Relaxed structures: In0.1875Al0.6875Ga0.125P0.0625Sb0.9375/InAs0.75Sb0.25 on InAs0.75Sb0.25(001)

Each layer is strained to the substrate's lattice, and an alloy is one quasirandom cell.

Bulk In0.1875Al0.6875Ga0.125P0.0625Sb0.9375, strained in its (001) plane (11 Al, 2 Ga, 3 In, 1 P and 15 Sb atoms), relaxed in r2SCAN+rVV10:
32
Lattice="8.7625 0 0 0 8.7625 0 0 0 12.3201" pbc="T T T"
Ga 4.378 0.001 0.78
Al 0.004 4.399 0.803
Al 4.378 4.381 0.774
In 0.003 8.739 0.813
Sb 2.214 4.405 2.313
Sb 6.549 4.402 2.308
Sb 2.304 8.724 2.422
Sb 6.458 8.726 2.418
Al 2.213 2.22 3.827
Al 6.548 2.22 3.826
Al 2.366 6.519 3.954
Al 6.397 6.518 3.952
Sb 8.761 2.276 5.313
Sb 0.002 6.491 5.298
P 4.381 6.463 5.329
Sb 4.38 2.285 5.351
Al 4.378 4.536 6.797
In 4.376 8.624 6.812
Al 0 4.394 6.929
In -0.001 8.759 6.922
Sb 2.232 4.409 8.413
Sb 6.527 4.413 8.405
Sb 6.539 8.748 8.578
Sb 2.216 8.757 8.584
Ga 2.238 2.242 9.998
Al 6.536 2.24 9.992
Al 2.209 6.538 10.033
Al 6.552 6.535 10.029
Sb 0.012 2.278 11.493
Sb 8.761 6.477 11.499
Sb 4.38 2.195 11.574
Sb 4.381 6.571 11.582

A superlattice of the two layers (17 Al, 18 As, 3 Ga, 28 In, 2 P and 28 Sb atoms), relaxed in r2SCAN:
96
Lattice="8.7625 0 0 0 8.7625 0 0 0 37.0615" pbc="T T T"
Al 8.759 4.402 0.703
Al 4.387 4.25 0.753
In 0.02 8.705 0.826
Ga 4.361 0.095 0.854
Sb 2.197 4.387 2.263
Sb 6.569 4.386 2.271
Sb 6.474 8.737 2.436
Sb 2.289 8.74 2.472
Al 2.185 2.247 3.844
Al 6.578 2.233 3.833
Al 2.373 6.493 3.934
Al 6.392 6.502 3.929
Sb 4.384 2.292 5.333
Sb 0.002 6.479 5.283
P 4.382 6.456 5.321
Sb 8.76 2.281 5.354
Al 4.38 4.534 6.794
In 4.376 8.63 6.81
Al 0 4.407 6.945
In 0.001 8.739 6.93
Sb 2.236 4.416 8.417
Sb 6.524 4.419 8.408
Sb 6.539 8.747 8.592
Sb 2.219 8.757 8.599
Ga 2.236 2.253 10.013
Al 6.54 2.253 10.001
Al 2.213 6.533 10.049
Al 6.552 6.528 10.042
Sb 0.008 2.303 11.515
Sb 8.761 6.465 11.517
Sb 4.384 2.219 11.587
Sb 4.385 6.556 11.597
Ga 4.386 0.005 13.078
Al 4.375 4.388 13.149
In 8.753 8.746 13.122
Al 0.005 4.409 13.182
Sb 2.217 4.421 14.713
Sb 6.544 4.42 14.7
Sb 2.308 8.731 14.696
Sb 6.45 8.737 14.729
Al 2.226 2.177 16.158
Al 6.539 2.203 16.178
Al 2.369 6.595 16.306
Al 6.384 6.571 16.319
Sb 0.01 2.153 17.618
Sb 0.003 6.609 17.639
Sb 4.373 2.195 17.71
P 4.368 6.589 17.69
In 0.088 4.37 19.292
In 4.307 4.526 19.263
In 4.39 8.642 19.322
In 8.745 0.01 19.409
As 2.202 8.754 20.849
As 2.199 4.388 20.853
Sb 6.577 4.392 20.899
As 6.556 8.754 20.911
In 2.112 6.574 22.341
In 2.222 2.183 22.372
In 6.541 2.107 22.526
In 6.684 6.66 22.509
As 0.054 2.177 23.937
As 4.324 2.172 24.002
As 0.076 6.586 24.015
Sb 4.338 6.578 24.011
In 0.107 0.023 25.503
In 0.093 4.358 25.489
In 4.269 0.086 25.614
In 4.283 4.283 25.595
As 2.157 0.016 27.16
Sb 6.597 0.017 27.155
As 2.161 4.36 27.16
Sb 6.595 4.359 27.161
In 2.17 2.174 28.684
In 2.181 6.584 28.66
In 6.587 2.185 28.888
In 6.574 6.572 28.856
As 0.061 2.172 30.282
As 4.319 2.16 30.265
As 0.057 6.585 30.28
As 4.318 6.595 30.267
In 0.112 4.367 31.741
In 4.259 4.373 31.721
In 0.034 0.011 31.81
In 4.347 0.001 31.835
As 6.591 0.027 33.308
Sb 6.562 4.356 33.296
As 2.172 0.015 33.369
As 2.191 4.349 33.352
In 2.139 6.558 34.813
In 2.183 2.184 34.914
In 6.638 6.658 34.854
In 6.578 2.107 34.959
As 0.016 6.489 36.389
As 4.371 2.142 36.473
As 0.01 2.241 36.471
Sb 4.377 6.598 36.486
